Relaxed crystal structures

Mn3Fe6Ga3Ge2 (P-6m2), relaxed in r2SCAN:
{"group": "P-6m2", "cell": {"a": 5.181, "c": 8.367}, "sites": [["Ge", "1c", "1/3", "2/3", 0], ["Ge", "1e", "2/3", "1/3", 0], ["Ga", "2g", 0, 0, 0.2346], ["Fe", "6n", 0.4989, 0.5011, 0.2413], ["Ga", "1d", "1/3", "2/3", 0.5], ["Mn", "3k", 0.8315, 0.1685, 0.5]]}

Fe15Ge13 (R-3m), relaxed in r2SCAN:
{"group": "R-3m", "cell": {"a": 4.992, "c": 55.765}, "sites": [["Fe", "9e", 0.5, 0, 0], ["Fe", "18h", 0.5004, 0.4996, 0.0733], ["Fe", "18h", 0.4977, 0.5023, 0.1463], ["Ge", "3a", 0, 0, 0], ["Ge", "6c", 0, 0, 0.0733], ["Ge", "6c", 0, 0, 0.1491], ["Ge", "6c", 0, 0, 0.37], ["Ge", "6c", 0, 0, 0.2967], ["Ge", "6c", 0, 0, 0.4431], ["Ge", "6c", 0, 0, 0.2232]]}

Mn3Fe6Ga3Ge2 (Amm2), relaxed in r2SCAN:
{"group": "Amm2", "cell": {"a": 3.743, "b": 3.695, "c": 26.439}, "sites": [["Ge", "2a", 0, 0, 0], ["Fe", "2a", 0, 0, 0.5675], ["Ge", "2a", 0, 0, 0.1346], ["Fe", "2a", 0, 0, 0.7009], ["Ga", "2a", 0, 0, 0.2701], ["Ga", "2a", 0, 0, 0.8487], ["Ga", "2a", 0, 0, 0.4231], ["Fe", "2b", 0.5, 0, 0.4992], ["Fe", "2b", 0.5, 0, 0.0659], ["Fe", "2b", 0.5, 0, 0.6339], ["Fe", "2b", 0.5, 0, 0.2022], ["Mn", "2b", 0.5, 0, 0.7719], ["Mn", "2b", 0.5, 0, 0.3478], ["Mn", "2b", 0.5, 0, 0.9277]]}

Cr2Fe3GaGe (Cmmm), relaxed in r2SCAN:
{"group": "Cmmm", "cell": {"a": 3.702, "b": 27.678, "c": 3.579}, "sites": [["Fe", "2a", 0, 0, 0], ["Ge", "4i", 0, 0.5698, 0], ["Fe", "4i", 0, 0.1422, 0], ["Ga", "4i", 0, 0.7074, 0], ["Fe", "2c", 0.5, 0, 0.5], ["Cr", "4j", 0, 0.0715, 0.5], ["Fe", "4j", 0, 0.6405, 0.5], ["Cr", "4j", 0, 0.2173, 0.5]]}

Mn5Fe13Ga7Ge3 (Pmm2), relaxed in r2SCAN:
{"group": "Pmm2", "cell": {"a": 3.697, "b": 3.72, "c": 26.076}, "sites": [["Fe", "1a", 0, 0, 0], ["Fe", "1d", 0.5, 0.5, -0.0019], ["Ge", "1b", 0, 0.5, 0.0678], ["Fe", "1c", 0.5, 0, 0.0684], ["Fe", "1a", 0, 0, 0.1368], ["Fe", "1d", 0.5, 0.5, 0.1368], ["Ge", "1b", 0, 0.5, 0.2058], ["Fe", "1c", 0.5, 0, 0.2056], ["Fe", "1a", 0, 0, 0.274], ["Fe", "1d", 0.5, 0.5, 0.2753], ["Ge", "1b", 0, 0.5, 0.3433], ["Fe", "1c", 0.5, 0, 0.3432], ["Ga", "1a", 0, 0, 0.4233], ["Mn", "1d", 0.5, 0.5, 0.4175], ["Fe", "1b", 0, 0.5, 0.4913], ["Fe", "1c", 0.5, 0, 0.492], ["Ga", "1a", 0, 0, 0.5592], ["Fe", "1d", 0.5, 0.5, 0.5611], ["Ga", "1b", 0, 0.5, 0.6332], ["Mn", "1c", 0.5, 0, 0.6336], ["Ga", "1a", 0, 0, 0.7081], ["Mn", "1d", 0.5, 0.5, 0.7083], ["Ga", "1b", 0, 0.5, 0.7826], ["Mn", "1c", 0.5, 0, 0.7822], ["Ga", "1a", 0, 0, 0.8574], ["Mn", "1d", 0.5, 0.5, 0.8571], ["Ga", "1b", 0, 0.5, 0.9313], ["Fe", "1c", 0.5, 0, 0.9302]]}

Mn4Fe5Ga2Ge3 (Cmmm), relaxed in r2SCAN:
{"group": "Cmmm", "cell": {"a": 3.729, "b": 26.52, "c": 3.742}, "sites": [["Ge", "2a", 0, 0, 0], ["Fe", "4i", 0, 0.5662, 0], ["Ge", "4i", 0, 0.134, 0], ["Ga", "4i", 0, 0.7132, 0], ["Fe", "2c", 0.5, 0, 0.5], ["Fe", "4j", 0, 0.0668, 0.5], ["Mn", "4j", 0, 0.6366, 0.5], ["Mn", "4j", 0, 0.2106, 0.5]]}

Mn3Fe6Ga3Ge2 (Pmmm), relaxed in r2SCAN:
{"group": "Pmmm", "cell": {"a": 3.724, "b": 3.717, "c": 26.206}, "sites": [["Ga", "1a", 0, 0, 0], ["Mn", "1f", 0.5, 0.5, 0], ["Ge", "2r", 0, 0.5, 0.0804], ["Mn", "2s", 0.5, 0, 0.0772], ["Fe", "2q", 0, 0, 0.1495], ["Fe", "2t", 0.5, 0.5, 0.1487], ["Ge", "2r", 0, 0.5, 0.217], ["Fe", "2s", 0.5, 0, 0.2167], ["Fe", "2q", 0, 0, 0.2841], ["Fe", "2t", 0.5, 0.5, 0.286], ["Ga", "2r", 0, 0.5, 0.3522], ["Fe", "2s", 0.5, 0, 0.353], ["Ga", "2q", 0, 0, 0.4255], ["Mn", "2t", 0.5, 0.5, 0.4256], ["Ga", "1g", 0, 0.5, 0.5], ["Mn", "1d", 0.5, 0, 0.5]]}

V7Fe14Ga3Ge4 (Immm), relaxed in r2SCAN:
{"group": "Immm", "cell": {"a": 4.109, "b": 5.665, "c": 28.764}, "sites": [["Ga", "2a", 0, 0, 0], ["Ga", "4i", 0, 0, 0.1429], ["Ge", "4i", 0, 0, 0.2857], ["Ge", "4i", 0, 0, 0.4286], ["V", "2d", 0.5, 0, 0.5], ["V", "4j", 0.5, 0, 0.3572], ["V", "4j", 0.5, 0, 0.2139], ["V", "4j", 0.5, 0, 0.0714], ["Fe", "4h", 0, 0.2488, 0.5], ["Fe", "8l", 0, 0.2486, 0.357], ["Fe", "8l", 0, 0.2506, 0.2146], ["Fe", "8l", 0, 0.2514, 0.0715]]}

Mn3Fe6Ga3Ge2 (Pmm2), relaxed in r2SCAN:
{"group": "Pmm2", "cell": {"a": 3.701, "b": 3.727, "c": 26.056}, "sites": [["Fe", "1a", 0, 0, 0.001], ["Fe", "1d", 0.5, 0.5, -0.0008], ["Ge", "1b", 0, 0.5, 0.0689], ["Fe", "1c", 0.5, 0, 0.0692], ["Fe", "1a", 0, 0, 0.1377], ["Fe", "1d", 0.5, 0.5, 0.138], ["Ge", "1b", 0, 0.5, 0.2069], ["Fe", "1c", 0.5, 0, 0.2067], ["Fe", "1a", 0, 0, 0.276], ["Fe", "1d", 0.5, 0.5, 0.2759], ["Ge", "1b", 0, 0.5, 0.3449], ["Fe", "1c", 0.5, 0, 0.345], ["Fe", "1a", 0, 0, 0.4134], ["Fe", "1d", 0.5, 0.5, 0.4145], ["Ge", "1b", 0, 0.5, 0.4824], ["Mn", "1c", 0.5, 0, 0.4868], ["Ga", "1a", 0, 0, 0.5615], ["Mn", "1d", 0.5, 0.5, 0.5615], ["Ga", "1b", 0, 0.5, 0.6355], ["Mn", "1c", 0.5, 0, 0.6355], ["Ga", "1a", 0, 0, 0.7095], ["Mn", "1d", 0.5, 0.5, 0.7094], ["Ga", "1b", 0, 0.5, 0.7837], ["Mn", "1c", 0.5, 0, 0.7832], ["Ga", "1a", 0, 0, 0.8585], ["Mn", "1d", 0.5, 0.5, 0.8582], ["Ga", "1b", 0, 0.5, 0.9323], ["Fe", "1c", 0.5, 0, 0.9313]]}

Mn3Fe6Ga3Ge2 (Cmcm), relaxed in r2SCAN:
{"group": "Cmcm", "cell": {"a": 20.831, "b": 7.03, "c": 5.191}, "sites": [["Mn", "4a", 0, 0, 0], ["Mn", "8e", 0.1973, 0, 0], ["Fe", "8e", 0.3985, 0, 0], ["Ga", "4c", 0, 0.3725, 0.25], ["Ge", "8g", 0.2074, 0.318, 0.25], ["Ga", "8g", 0.4125, 0.3201, 0.25], ["Fe", "8g", 0.1884, 0.6496, 0.25], ["Fe", "8g", 0.3991, 0.6785, 0.25]]}

Mn3Fe6Ga3Ge2 (P4mm), relaxed in r2SCAN:
{"group": "P4mm", "cell": {"a": 3.798, "c": 24.877}, "sites": [["Fe", "2c", 0.5, 0, 0], ["Ge", "1a", 0, 0, 0.0705], ["Fe", "1b", 0.5, 0.5, 0.0702], ["Fe", "2c", 0.5, 0, 0.1384], ["Fe", "1a", 0, 0, 0.2062], ["Ge", "1b", 0.5, 0.5, 0.2059], ["Fe", "2c", 0.5, 0, 0.2737], ["Ge", "1a", 0, 0, 0.3419], ["Fe", "1b", 0.5, 0.5, 0.3413], ["Fe", "2c", 0.5, 0, 0.4094], ["Fe", "1a", 0, 0, 0.4758], ["Ge", "1b", 0.5, 0.5, 0.478], ["Mn", "2c", 0.5, 0, 0.5494], ["Ga", "1a", 0, 0, 0.6252], ["Ga", "1b", 0.5, 0.5, 0.6262], ["Mn", "2c", 0.5, 0, 0.7007], ["Ga", "1a", 0, 0, 0.7755], ["Ga", "1b", 0.5, 0.5, 0.7756], ["Mn", "2c", 0.5, 0, 0.8516], ["Ga", "1a", 0, 0, 0.9253], ["Ga", "1b", 0.5, 0.5, 0.9279]]}
